Relaxed structures from a DFT study of SiI4 adsorbed on bare Ru(0001)

They can include metastable forms and reference structures, such as a clean host or a free molecule. Learned potentials proposed many of the starting structures, and made any amorphous part.

A slab (I4Ru64Si), relaxed in r2SCAN+rVV10 with the first 32 atoms held:
69
Lattice="10.788 0 0 -5.394 9.3427 0 0 0 27" pbc="T T F"
Ru 0 1.557 5
Ru 2.697 1.557 5
Ru 5.394 1.557 5
Ru 8.091 1.557 5
Ru -1.349 3.893 5
Ru 1.349 3.893 5
Ru 4.045 3.893 5
Ru 6.743 3.893 5
Ru -2.697 6.229 5
Ru 0 6.229 5
Ru 2.697 6.229 5
Ru 5.394 6.229 5
Ru -4.045 8.564 5
Ru -1.349 8.564 5
Ru 1.349 8.564 5
Ru 4.045 8.564 5
Ru 1.349 0.779 7.126
Ru 4.045 0.779 7.126
Ru 6.743 0.779 7.126
Ru 9.44 0.779 7.126
Ru 0 3.114 7.126
Ru 2.697 3.114 7.126
Ru 5.394 3.114 7.126
Ru 8.091 3.114 7.126
Ru -1.349 5.45 7.126
Ru 1.349 5.45 7.126
Ru 4.045 5.45 7.126
Ru 6.743 5.45 7.126
Ru -2.697 7.786 7.126
Ru 0 7.786 7.126
Ru 2.697 7.786 7.126
Ru 5.394 7.786 7.126
Ru 0.003 1.554 9.241
Ru 2.715 1.551 9.231
Ru 8.092 1.564 9.248
Ru -1.351 3.889 9.249
Ru 1.353 3.89 9.241
Ru 0.008 6.22 9.241
Ru 5.407 6.221 9.221
Ru 1.358 8.559 9.249
Ru 4.056 8.559 9.241
Ru 5.395 1.552 9.252
Ru 4.05 3.885 9.253
Ru 6.753 3.878 9.255
Ru -2.698 6.241 9.268
Ru 2.701 6.227 9.253
Ru -4.039 8.557 9.263
Ru -1.355 8.567 9.256
Ru 1.353 0.843 11.298
Ru 4.054 0.774 11.314
Ru 6.762 0.787 11.281
Ru 9.441 0.783 11.297
Ru -0.005 3.121 11.311
Ru 2.675 3.097 11.306
Ru 5.397 3.113 11.295
Ru 8.119 3.135 11.284
Ru -1.362 5.434 11.27
Ru 1.348 5.443 11.297
Ru 6.756 5.421 11.299
Ru 4.065 5.463 11.291
Ru 5.34 7.737 11.31
Ru 0.001 7.769 11.281
Ru 2.709 7.791 11.306
Ru -2.67 7.771 11.404
Si -4.379 8.738 13.078
I 8.078 0.057 13.548
I 1.302 3.929 13.549
I 5.419 4.626 13.54
I -1.181 8.502 13.569

A slab (I4Ru64Si), relaxed in r2SCAN+rVV10 with the first 32 atoms held:
69
Lattice="10.788 0 0 -5.394 9.3427 0 0 0 27" pbc="T T F"
Ru 0 1.557 5
Ru 2.697 1.557 5
Ru 5.394 1.557 5
Ru 8.091 1.557 5
Ru -1.349 3.893 5
Ru 1.349 3.893 5
Ru 4.045 3.893 5
Ru 6.743 3.893 5
Ru -2.697 6.229 5
Ru 0 6.229 5
Ru 2.697 6.229 5
Ru 5.394 6.229 5
Ru -4.045 8.564 5
Ru -1.349 8.564 5
Ru 1.349 8.564 5
Ru 4.045 8.564 5
Ru 1.349 0.779 7.126
Ru 4.045 0.779 7.126
Ru 6.743 0.779 7.126
Ru 9.44 0.779 7.126
Ru 0 3.114 7.126
Ru 2.697 3.114 7.126
Ru 5.394 3.114 7.126
Ru 8.091 3.114 7.126
Ru -1.349 5.45 7.126
Ru 1.349 5.45 7.126
Ru 4.045 5.45 7.126
Ru 6.743 5.45 7.126
Ru -2.697 7.786 7.126
Ru 0 7.786 7.126
Ru 2.697 7.786 7.126
Ru 5.394 7.786 7.126
Ru 2.712 1.54 9.236
Ru 0.006 1.554 9.242
Ru 5.393 1.558 9.249
Ru 8.102 1.552 9.236
Ru 1.349 3.887 9.24
Ru -0.006 6.225 9.246
Ru 2.707 6.224 9.237
Ru 5.416 6.232 9.216
Ru -4.033 8.555 9.25
Ru -1.351 8.555 9.249
Ru 1.355 8.558 9.241
Ru 4.056 8.563 9.244
Ru -1.344 3.894 9.255
Ru 4.057 3.89 9.261
Ru 6.73 3.893 9.274
Ru -2.681 6.226 9.263
Ru 1.358 0.774 11.313
Ru 4.044 0.755 11.317
Ru 6.76 0.78 11.273
Ru 9.445 0.775 11.298
Ru -0.002 3.108 11.313
Ru 2.667 3.092 11.291
Ru 8.09 3.146 11.276
Ru -1.383 5.436 11.293
Ru 1.345 5.447 11.296
Ru 4.085 5.529 11.297
Ru 6.769 5.475 11.297
Ru -2.713 7.763 11.288
Ru -0.011 7.759 11.289
Ru 2.702 7.777 11.303
Ru 5.407 7.758 11.281
Ru 5.42 3.111 11.463
Si 3.788 4.101 13.049
I -0.024 1.535 13.539
I 1.281 6.984 13.535
I 5.586 1.402 13.56
I 3.63 4.202 15.514

A slab (I4Ru64Si), relaxed in r2SCAN+rVV10 with the first 32 atoms held:
69
Lattice="10.788 0 0 -5.394 9.3427 0 0 0 27" pbc="T T F"
Ru 0 1.56 5
Ru 2.7 1.56 5
Ru 5.39 1.56 5
Ru 8.09 1.56 5
Ru -1.35 3.89 5
Ru 1.35 3.89 5
Ru 4.04 3.89 5
Ru 6.74 3.89 5
Ru -2.7 6.23 5
Ru 0 6.23 5
Ru 2.7 6.23 5
Ru 5.39 6.23 5
Ru -4.04 8.56 5
Ru -1.35 8.56 5
Ru 1.35 8.56 5
Ru 4.04 8.56 5
Ru 1.35 0.78 7.13
Ru 4.04 0.78 7.13
Ru 6.74 0.78 7.13
Ru 9.44 0.78 7.13
Ru 0 3.11 7.13
Ru 2.7 3.11 7.13
Ru 5.39 3.11 7.13
Ru 8.09 3.11 7.13
Ru -1.35 5.45 7.13
Ru 1.35 5.45 7.13
Ru 4.04 5.45 7.13
Ru 6.74 5.45 7.13
Ru -2.7 7.79 7.13
Ru 0 7.79 7.13
Ru 2.7 7.79 7.13
Ru 5.39 7.79 7.13
Ru 0.006 1.548 9.222
Ru 1.343 3.877 9.248
Ru -2.7 6.227 9.218
Ru 2.719 6.23 9.215
Ru -4.035 8.563 9.25
Ru -1.339 8.562 9.246
Ru 1.356 8.561 9.237
Ru 2.706 1.556 9.255
Ru 5.398 1.559 9.251
Ru 8.094 1.565 9.252
Ru -1.332 3.898 9.289
Ru 4.053 3.892 9.254
Ru 6.751 3.888 9.251
Ru -0.014 6.223 9.254
Ru 5.397 6.218 9.255
Ru 4.048 8.556 9.257
Ru 1.385 0.77 11.295
Ru 4.032 0.801 11.279
Ru 6.745 0.804 11.307
Ru 9.431 0.772 11.28
Ru 2.737 3.119 11.294
Ru 5.381 3.113 11.288
Ru 8.059 3.102 11.293
Ru 1.403 5.444 11.282
Ru 4.042 5.427 11.283
Ru 6.705 5.419 11.312
Ru -2.687 7.813 11.288
Ru 0.018 7.806 11.306
Ru 2.698 7.77 11.309
Ru 5.376 7.76 11.274
Ru 0.003 3.07 11.46
Ru -1.378 5.452 11.454
Si 0.214 4.772 13.095
I 0.011 1.235 13.545
I -2.949 6.394 13.535
I 1.359 8.632 13.542
I 0.272 4.826 15.555

A slab (I4Ru64Si), relaxed in rev-vdW-DF2 with the first 32 atoms held:
69
Lattice="10.8452 0 0 -5.4226 9.3922 0 0 0 27.1431" pbc="T T F"
Ru 0 1.565 5.026
Ru 2.711 1.565 5.026
Ru 5.423 1.565 5.026
Ru 8.134 1.565 5.026
Ru -1.356 3.914 5.026
Ru 1.356 3.914 5.026
Ru 4.066 3.914 5.026
Ru 6.779 3.914 5.026
Ru -2.711 6.262 5.026
Ru 0 6.262 5.026
Ru 2.711 6.262 5.026
Ru 5.423 6.262 5.026
Ru -4.066 8.609 5.026
Ru -1.356 8.609 5.026
Ru 1.356 8.609 5.026
Ru 4.066 8.609 5.026
Ru 1.356 0.783 7.164
Ru 4.066 0.783 7.164
Ru 6.779 0.783 7.164
Ru 9.49 0.783 7.164
Ru 0 3.131 7.164
Ru 2.711 3.131 7.164
Ru 5.423 3.131 7.164
Ru 8.134 3.131 7.164
Ru -1.356 5.479 7.164
Ru 1.356 5.479 7.164
Ru 4.066 5.479 7.164
Ru 6.779 5.479 7.164
Ru -2.711 7.827 7.164
Ru 0 7.827 7.164
Ru 2.711 7.827 7.164
Ru 5.423 7.827 7.164
Ru 0.003 1.562 9.289
Ru 2.727 1.561 9.278
Ru 5.424 1.561 9.3
Ru 8.134 1.572 9.295
Ru -1.359 3.91 9.296
Ru 1.361 3.911 9.289
Ru 4.071 3.906 9.302
Ru 6.789 3.899 9.303
Ru -2.711 6.273 9.313
Ru 0.007 6.254 9.29
Ru 2.715 6.26 9.3
Ru 5.433 6.255 9.268
Ru -4.061 8.604 9.308
Ru -1.361 8.612 9.303
Ru 1.364 8.605 9.298
Ru 4.076 8.604 9.288
Ru 6.795 0.794 11.344
Ru 8.164 3.154 11.346
Ru -1.371 5.461 11.331
Ru 0.001 7.809 11.346
Ru 1.359 0.839 11.358
Ru 4.073 0.78 11.375
Ru 9.494 0.789 11.359
Ru -0.008 3.137 11.373
Ru 2.692 3.111 11.368
Ru 5.426 3.128 11.357
Ru 1.355 5.475 11.359
Ru 4.084 5.494 11.351
Ru 6.794 5.455 11.36
Ru 2.723 7.829 11.366
Ru 5.376 7.784 11.37
Ru -2.692 7.814 11.45
Si -4.442 8.808 13.178
I 8.122 0.042 13.611
I 1.317 3.946 13.612
I 5.444 4.664 13.602
I -1.208 8.562 13.63

A slab (I4Ru64Si), relaxed in vdW-DF2 with the first 32 atoms held:
69
Lattice="11.1785 0 0 -5.5893 9.6809 0 0 0 27.9774" pbc="T T F"
Ru 0 1.613 5.181
Ru 2.795 1.613 5.181
Ru 5.589 1.613 5.181
Ru 8.384 1.613 5.181
Ru -1.398 4.034 5.181
Ru 1.398 4.034 5.181
Ru 4.191 4.034 5.181
Ru 6.987 4.034 5.181
Ru -2.795 6.455 5.181
Ru 0 6.455 5.181
Ru 2.795 6.455 5.181
Ru 5.589 6.455 5.181
Ru -4.191 8.874 5.181
Ru -1.398 8.874 5.181
Ru 1.398 8.874 5.181
Ru 4.191 8.874 5.181
Ru 1.398 0.807 7.384
Ru 4.191 0.807 7.384
Ru 6.987 0.807 7.384
Ru 9.782 0.807 7.384
Ru 0 3.227 7.384
Ru 2.795 3.227 7.384
Ru 5.589 3.227 7.384
Ru 8.384 3.227 7.384
Ru -1.398 5.647 7.384
Ru 1.398 5.647 7.384
Ru 4.191 5.647 7.384
Ru 6.987 5.647 7.384
Ru -2.795 8.068 7.384
Ru 0 8.068 7.384
Ru 2.795 8.068 7.384
Ru 5.589 8.068 7.384
Ru 0.001 1.611 9.577
Ru 2.814 1.608 9.57
Ru 5.589 1.61 9.594
Ru 8.381 1.623 9.577
Ru -1.399 4.03 9.578
Ru 1.403 4.031 9.575
Ru 4.194 4.026 9.59
Ru 6.995 4.019 9.587
Ru 0.01 6.448 9.575
Ru 5.602 6.447 9.552
Ru -2.801 6.47 9.607
Ru 2.799 6.456 9.598
Ru -4.184 8.867 9.602
Ru -1.405 8.876 9.59
Ru 1.406 8.868 9.584
Ru 4.201 8.871 9.572
Ru 4.2 0.804 11.719
Ru 7.007 0.821 11.683
Ru 9.775 0.821 11.695
Ru 1.399 0.877 11.71
Ru -0.006 3.233 11.717
Ru 2.769 3.206 11.713
Ru 5.591 3.224 11.703
Ru 8.417 3.254 11.68
Ru -1.417 5.632 11.667
Ru 1.395 5.64 11.703
Ru 7.003 5.615 11.704
Ru 4.212 5.666 11.697
Ru 5.521 8.017 11.718
Ru -0.003 8.051 11.684
Ru 2.811 8.073 11.713
Ru -2.758 8.048 11.821
Si -4.527 9.035 13.506
I 8.38 0.095 14.098
I 1.317 4.096 14.104
I 5.634 4.767 14.092
I -1.162 8.745 14.147
